Relaxed structures: amorphous La63Si37 oxide

A learned potential made each cell by melting and quenching, and set its density. DFT then relaxed only the atoms.

A cell of the glass (La18O49Si11), relaxed in r2SCAN:
78
Lattice="10.5629 0 0 0 10.5629 0 0 0 10.5629" pbc="T T T"
O 3.624 9.892 0.129
O 6.158 4.3 0.244
O 10.485 9.49 0.257
La 0.411 7.145 0.409
O 3.007 7.483 0.771
La 3.483 4.61 1.042
O 6.259 0.219 1.16
O 1.36 1.274 1.215
O 4.264 2.371 1.221
Si 3.593 8.867 1.402
O 1.298 5.315 1.687
La 7.276 6.224 1.708
O 8.877 1.427 1.755
La 10.408 3.312 1.774
O 5.196 8.45 1.805
La 6.868 2.591 1.937
O 8.383 4.262 1.862
O 7.797 8.827 1.956
Si 6.391 9.547 2.173
La 10.233 10.329 2.488
O 0.222 7.906 2.58
O 5.36 4.918 2.831
O 2.989 9.511 2.759
La 2.836 1.562 3.071
O 3.036 4.033 3.459
O 0.585 1.817 3.684
O 6.14 9.966 3.762
O 7.833 6.301 3.858
La 1.228 6.438 3.85
O 10.125 4.74 4.107
Si 4.274 4.95 4.052
O 3.663 6.476 4.222
O 6.853 1.868 4.45
O 8.684 10.436 4.626
Si 7.139 0.312 4.762
Si 8.951 5.709 4.81
La 3.97 8.725 4.917
O 3.317 0.34 5.391
O 4.749 4.411 5.52
La 10.452 2.804 5.628
O 9.768 6.892 5.589
O 1.655 8.28 5.837
O 2.297 2.658 5.971
O 8.385 4.71 5.977
O 6.602 10.507 6.283
La 6.628 3.33 6.433
La 9.904 9.379 6.374
Si 2.486 1.126 6.552
O 0.936 0.614 6.718
O 5.305 8.231 6.795
O 8.649 2.194 7.124
Si 6.487 9.207 7.302
Si 1.71 7.844 7.415
La 3.085 4.25 7.494
O 0.515 4.266 7.521
O 7.93 8.5 7.489
O 2.671 6.565 7.607
O 3.185 1.244 8.029
La 8.937 6.182 8.027
O 0.226 7.74 8.071
O 6.872 5.123 8.27
O 2.416 9.015 8.307
O 9.502 0.135 8.529
O 5.15 3.268 8.477
Si 8.862 1.637 8.621
O 5.996 9.664 8.798
Si 0.436 3.892 9.098
La 4.233 7.901 9.079
O 10.156 2.464 9.334
Si 5.763 4.579 9.289
O 4.455 5.563 9.407
O 7.51 1.602 9.489
La 1.303 0.384 9.644
O 1.94 3.677 9.665
La 4.992 1.192 9.814
O 10.17 5.033 9.858
La 8.195 9.512 10.15
O 8.511 7.228 10.255

A cell of the glass (La18O49Si11), relaxed in r2SCAN:
78
Lattice="10.5629 0 0 0 10.5629 0 0 0 10.5629" pbc="T T T"
O 7.758 7.672 0.001
Si 6.59 6.524 0.374
O 3.192 9.757 0.829
O 10.472 4.886 0.872
O 7.434 5.222 0.879
O 5.179 1.699 1.119
O 9.047 1.998 1.118
O 3.138 4.513 1.249
La 9.873 7.19 1.156
O 1.963 7.366 1.15
O 0.458 9.488 1.505
O 5.736 7.163 1.631
Si 1.996 8.94 1.589
La 5.621 9.581 1.887
La 3 2.374 2.028
La 7.145 3.084 2.093
O 8.258 9.941 2.211
Si 10.451 4.484 2.491
O 0.832 3.2 2.759
La 10.145 1.144 3.134
O 8.962 4.315 3.066
O 0.509 5.886 3.097
La 2.978 6.051 3.098
O 2.45 8.84 3.205
O 8.727 7.57 3.294
O 4.4 0.138 3.586
O 5.636 4.106 3.601
Si 8.331 9.135 3.621
O 1.879 0.763 3.747
O 7.772 1.772 3.989
La 6.62 6.359 3.978
Si 2.938 10.159 4.139
O 6.809 9.101 4.192
O 4.586 7.186 4.285
O 3.265 3.83 4.482
O 9.486 9.679 4.634
Si 4.822 3.849 5
La 10.444 7.069 5.116
O 9.951 2.098 5.442
Si 8.315 2.249 5.445
O 2.007 6.164 5.447
O 3.166 9.722 5.676
La 5.697 0.112 5.791
O 7.853 3.787 5.805
O 5.078 2.555 5.953
O 5.261 5.134 5.957
O 8.083 6.487 5.994
La 1.685 3.905 6.374
O 7.757 1.197 6.544
O 10.143 5.017 6.457
La 3.782 7.241 6.508
Si 8.537 5.031 6.61
La 10.039 0.108 6.973
O 0.282 8.303 7.021
O 5.492 8.846 7.235
O 1.716 1.543 7.72
O 3.326 4.804 7.947
La 5.482 3.914 8.072
O 7.934 4.966 8.114
La 7.312 7.78 8.158
O 8.546 9.616 8.347
O 2.464 7.873 8.546
Si 0.842 8.172 8.543
O 0.873 3.784 8.924
O 4.78 1.499 8.954
O 10.027 1.667 9.038
La 3.038 10.396 9.048
Si 1.044 2.168 9.075
O 0.714 9.693 9.136
O 0.118 7.022 9.427
O 5.748 6.26 9.56
O 6.867 2.682 9.912
La 9.076 3.767 9.871
La 2.249 5.56 9.949
Si 5.839 1.441 10.188
O 1.91 1.69 10.357
O 6.519 10.536 10.397
La 9.044 10.49 10.447

A cell of the glass (La20O52Si11), relaxed in r2SCAN:
83
Lattice="10.8043 0 0 0 10.8043 0 0 0 10.8043" pbc="T T T"
La 4.218 0.848 0.027
O 9.58 6.202 0.016
O 7.651 8.33 0.22
O 6.227 5.394 0.405
La 7.921 0.014 0.474
O 3.568 6.455 0.473
La 0.681 2.599 0.938
O 9.182 3.963 1.255
La 1.317 9.519 1.266
O 1.571 4.701 1.468
La 4.286 4.702 1.741
O 2.422 0.925 1.844
O 9.692 10.126 1.756
La 7.994 6.566 1.939
O 7.144 2.03 1.98
O 5.794 10.661 2.058
O 5.261 7.716 2.471
O 4.519 2.12 2.556
Si 5.977 1.311 2.804
O 10.263 1.686 2.756
O 2.539 8.258 2.786
Si 9.979 0.124 3.167
Si 3.029 1.607 3.212
Si 3.884 7.496 3.313
O 6.552 4.844 3.412
O 9.635 5.558 3.485
O 3.51 5.934 3.545
O 2.229 2.942 3.631
La 8.681 3.295 3.562
O 8.054 8.101 3.625
O 0.569 10.229 3.598
La 1.144 5.13 3.788
O 8.846 0.084 4.317
La 6.301 9.268 4.275
O 6.188 1.162 4.387
O 3.181 0.717 4.549
O 4.136 8.204 4.805
Si 6.463 5.123 5.021
La 1.982 9.286 5.052
O 0.607 7.168 5.236
O 10.5 3.208 5.441
O 6.361 6.705 5.433
La 8.968 6.946 5.398
O 7.93 4.644 5.629
O 5.284 4.343 5.818
La 1.624 2.164 6.162
O 1.897 5.116 6.184
La 5.531 2.019 6.557
Si 1.084 6.434 6.649
La 8.855 0.06 6.704
O 1.309 10.66 6.739
O 6.268 10.322 6.849
La 4.405 6.448 6.919
O 8.76 8.593 6.992
O 7.708 2.069 7.107
O 2.115 7.532 7.304
La 9.336 3.704 7.416
O 10.539 6.152 7.537
O 3.433 2.842 7.681
O 10.509 1.683 7.959
O 4.637 8.597 8.232
Si 5.389 10.054 8.192
O 4.193 0.37 8.277
La 2.195 9.567 8.612
O 6.226 6.275 8.741
O 3.322 5.242 8.756
Si 3.802 3.723 8.979
O 5.499 3.724 9.138
O 9.556 10.308 9.104
La 9.231 7.943 9.198
Si 10.419 0.874 9.376
O 8.047 4.435 9.562
O 6.148 10.308 9.638
Si 6.471 4.978 9.653
O 10.669 4.07 9.807
O 1.092 0.573 10.029
O 0.771 8.231 10.093
La 1.553 5.957 10.27
O 3.306 3.108 10.421
O 9.552 1.628 10.509
Si 9.362 4.602 10.61
La 5.254 7.906 10.677
O 3.364 9.644 10.755

A cell of the glass (La18O49Si11), relaxed in r2SCAN:
78
Lattice="10.5629 0 0 0 10.5629 0 0 0 10.5629" pbc="T T T"
La 4.188 8.392 0.613
O 0.328 5.854 0.82
O 6.524 8.581 0.983
La 0.449 0.02 1.117
O 1.829 8.513 1.117
Si 1.225 4.556 1.189
O 6.988 5.419 1.178
O 4.334 0.15 1.654
O 0.327 3.469 1.997
O 9.459 8.736 2.037
O 6.462 2.481 2.146
La 8.447 3.809 2.204
La 4.79 4.443 2.201
O 3.343 2.585 2.265
O 2.317 5.114 2.279
Si 3.449 1.04 2.715
O 4.555 6.98 2.725
La 7.242 7.276 2.732
La 0.927 7.282 2.846
O 9.187 0.63 2.916
O 1.9 0.602 2.983
La 6.423 0.488 3.364
O 9.287 6.06 3.433
Si 9.357 9.662 3.44
La 1.737 3.335 4
O 6.42 5.136 3.954
O 4.151 0.956 4.189
Si 4.359 7.659 4.195
O 8.006 9.222 4.227
O 0.174 9.287 4.196
O 5.494 8.798 4.281
O 2.814 8.03 4.505
O 3.998 4.237 4.689
O 0.865 5.612 4.849
O 9.444 3.906 4.913
Si 9.777 5.494 4.885
Si 5.346 5.056 5.165
O 4.766 6.597 5.45
La 2.027 10.269 5.419
O 6.631 1.064 5.635
O 2.152 2.236 6.02
O 9.195 6.493 6.048
O 5.924 4.295 6.438
La 6.73 9.289 6.4
La 7.951 2.853 6.522
La 4.506 2.254 6.632
La 2.284 6.376 6.597
O 4.172 10.005 6.759
O 0.916 8.368 7.221
O 0.702 0.366 7.291
O 8.907 9.562 7.426
Si 8.587 6.43 7.579
O 7.15 7.237 7.717
O 8.352 4.847 7.812
Si 10.506 9.591 7.806
O 1.079 5.333 7.959
O 3.409 3.99 8.132
O 9.344 2.244 8.192
La 1.182 2.672 8.183
O 6.352 2.604 8.415
Si 4.116 10.064 8.386
O 3.752 1.059 8.78
O 9.346 7.012 8.893
O 5.691 9.848 8.93
O 3.204 8.944 9.099
La 6.727 4.825 9.405
O 10.507 9.445 9.475
La 1.047 7.229 9.591
Si 3.417 4.54 9.651
La 8.007 8.901 9.738
Si 9.061 1.979 9.768
O 3.537 6.144 9.868
O 8.145 0.679 10.161
La 5.756 1.523 10.288
O 0.037 1.794 10.288
O 4.698 3.841 10.419
O 2.019 3.989 10.399
O 8.288 3.246 10.46

A cell of the glass (La18O49Si11), relaxed in r2SCAN:
78
Lattice="10.5629 0 0 0 10.5629 0 0 0 10.5629" pbc="T T T"
O 1.107 10.526 0.011
La 6.914 6.571 0.147
O 0.531 7.101 0.119
Si 6.425 2.653 0.247
O 7.05 4.13 0.322
O 4.266 0.195 0.524
O 8.718 8.33 0.641
Si 3.956 9.15 0.599
Si 10.057 3.618 0.859
La 2.539 6.085 1.199
O 5.111 8.221 1.228
O 1.099 3.722 1.263
O 9.38 5.001 1.348
La 8.42 0.258 1.525
O 2.581 8.919 1.548
Si 1.393 10.1 1.556
O 6.277 2.192 1.802
O 9.402 2.454 1.816
O 1.969 0.884 2.291
O 0.056 9.585 2.308
O 7.301 6.435 2.49
O 3.419 3.458 2.691
La 9.716 7.08 2.686
La 7.575 4.067 2.833
La 4.46 1.145 2.947
O 4.156 6.022 2.928
O 6.623 10.033 2.87
O 1.192 6.009 3.068
La 5.726 7.781 3.628
La 1.111 3.513 3.708
Si 4.037 4.598 3.715
O 8.621 0.606 3.94
O 5.51 4.146 4.225
O 4.132 9.809 4.289
Si 7.129 0.07 4.354
O 9.432 4.676 4.361
O 6.159 1.332 4.672
La 0.193 10.351 4.723
O 10.125 8.041 4.804
O 2.893 4.678 4.878
O 7.081 9.324 5.315
O 1.548 1.74 5.375
La 1.553 6.712 5.424
O 4.074 7.568 5.568
O 7.608 6.178 5.714
Si 3.615 9.161 5.654
Si 8.831 5.109 5.847
O 1.984 9.124 5.77
La 5.805 3.089 6.398
O 8.372 3.74 6.625
O 10.033 5.927 6.636
O 9.783 10.457 6.793
Si 2.064 2.278 6.865
O 3.678 2.365 6.914
La 8.523 8.154 6.862
O 1.108 3.59 7.099
O 4.082 9.651 7.126
O 6.937 1.346 7.478
O 2.056 6.954 7.772
La 9.152 1.829 7.857
La 4.474 7.133 7.928
O 5.025 4.741 8.034
O 1.66 1.283 8.155
La 1.561 9.438 8.323
O 6.466 8.329 8.519
La 0.533 5.235 8.613
La 5.668 10.505 8.659
O 9.985 8.777 8.857
O 8.904 6.506 9.293
Si 4.372 4.384 9.463
O 2.749 4.258 9.598
O 3.577 8.673 9.653
O 10.147 3.2 9.841
O 4.931 2.891 10.033
Si 9.711 7.717 10.043
O 7.288 1.425 10.155
O 4.656 5.727 10.341
La 2.236 2.064 10.464

A cell of the glass (La20O52Si11), relaxed in r2SCAN:
83
Lattice="10.8043 0 0 0 10.8043 0 0 0 10.8043" pbc="T T T"
O 5.75 1.542 0.193
O 8.318 0.676 0.413
O 4.593 5.145 0.384
Si 9.972 4.356 0.717
O 8.652 3.409 0.978
O 8.447 8.597 1.072
O 10.739 0.671 1.229
O 9.507 5.819 1.3
La 2.097 10.283 1.32
La 6.841 5.711 1.363
Si 5.39 0.92 1.632
O 2.768 7.992 1.606
O 5.757 10.152 1.612
O 0.282 3.805 1.79
O 3.819 1.117 1.978
La 2.596 3.22 2.449
O 4.988 6.972 2.438
La 8.956 1.687 2.568
Si 8.822 8.487 2.628
O 2.58 5.57 2.705
Si 3.388 6.978 2.726
O 6.301 1.694 2.841
O 10.416 8.164 2.815
O 6.544 4.292 3.249
O 7.829 7.288 3.182
La 0.145 5.807 3.365
O 8.482 9.885 3.452
O 1.882 10.661 3.535
La 5.957 8.885 3.642
Si 5.942 2.942 3.941
O 4.345 3.007 4.212
O 3.136 7.628 4.24
O 1.37 2.776 4.493
La 0.022 9.895 4.605
O 9.778 1.568 4.821
O 9.565 4.962 4.867
La 7.407 5.774 5.141
O 6.733 2.685 5.328
La 3.248 0.918 5.39
O 5.872 7.366 5.36
O 5.631 10.399 5.398
O 1.339 6.024 5.46
Si 0.313 2.197 5.597
Si 2.313 7.308 5.654
O 9.059 7.537 5.784
O 1.421 8.607 5.99
O 1.008 0.839 6.249
La 7.551 0.576 6.279
O 9.647 9.974 6.721
O 0.023 3.201 6.859
O 3.321 6.957 6.869
La 10.31 5.554 6.962
La 4.134 4.577 7.089
Si 8.979 8.514 7.075
La 5.11 8.624 7.141
O 3.162 2.53 7.321
O 3.424 10.374 7.295
O 7.93 5.5 7.587
O 7.496 8.956 7.583
O 9.99 7.754 8.13
La 1.088 9.817 8.14
O 6.681 0.829 8.35
O 5.528 6.315 8.381
Si 7.057 6.016 8.881
La 4.212 1 9.02
La 1.177 2.771 9.031
O 5.05 3.426 9.07
O 2.963 4.978 9.094
O 9.968 1.688 9.547
O 4.83 9.178 9.593
O 1.974 0.57 9.736
La 7.502 2.579 9.742
O 7.603 7.263 9.797
O 1.556 8.19 9.836
O 10.018 9.876 9.935
O 10.508 4.579 10.002
O 7.171 4.84 10.008
Si 3.984 4.116 10.108
La 3.573 7.251 10.132
La 7.041 9.627 10.183
La 10.114 7.532 10.461
Si 9.855 0.5 10.651
O 3.002 3.003 10.765
